Relaxed surfaces of SrXeTl2S2 (R-3m)

Miller indices refer to the conventional cell with roughly a = 4.2 Å, c = 41.9 Å. A slab's termination, or an adsorbate's site, needn't be the most stable one. Unless it was free, the lattice is the bulk crystal's, which may come from another functional.

A (0001) slab (4 S, 2 Sr, 4 Tl and 2 Xe atoms), relaxed in r2SCAN+rVV10:
12
Lattice="4.2078 0 0 0 7.2881 0 0 0 29.2961" pbc="T T F"
Xe 0 7.26 7.731
Tl 0 2.436 11.236
Tl 2.104 6.067 11.234
S 0 0.003 12.914
S 2.104 3.643 12.927
Sr 2.104 1.215 14.648
Sr 0 4.859 14.648
S 0 2.427 16.382
S 2.104 6.075 16.369
Tl 2.104 3.65 18.062
Tl 0 7.282 18.06
Xe 0 2.457 21.565

A (0001) slab (2 S, 1 Sr, 2 Tl and 1 Xe atoms), relaxed in r2SCAN+rVV10 with the first 3 atoms held:
6
Lattice="4.2078 0 0 -2.1039 3.6441 0 0 0 25.7638" pbc="T T F"
Sr 0 2.429 11.116
S 0 0 12.834
Tl 2.104 1.215 14.531
Tl 0 0 7.695
S 2.104 1.215 9.385
Xe 0 0 18.005

A (0001) slab (4 S, 2 Sr, 4 Tl and 2 Xe atoms), relaxed in r2SCAN+rVV10 with the first 7 atoms held:
12
Lattice="4.2078 0 0 -2.1039 3.6441 0 0 0 39.6598" pbc="T T F"
S 0 0 12.834
Tl 2.104 1.215 14.531
Xe 0 0 18.064
Tl 0 2.429 21.596
S 0 0 23.294
Sr 2.104 1.215 25.012
S 0 2.429 26.73
Tl 0 0 7.702
S 2.104 1.215 9.389
Sr 0 2.429 11.113
Tl 0 0 28.412
Xe 0 2.429 31.891
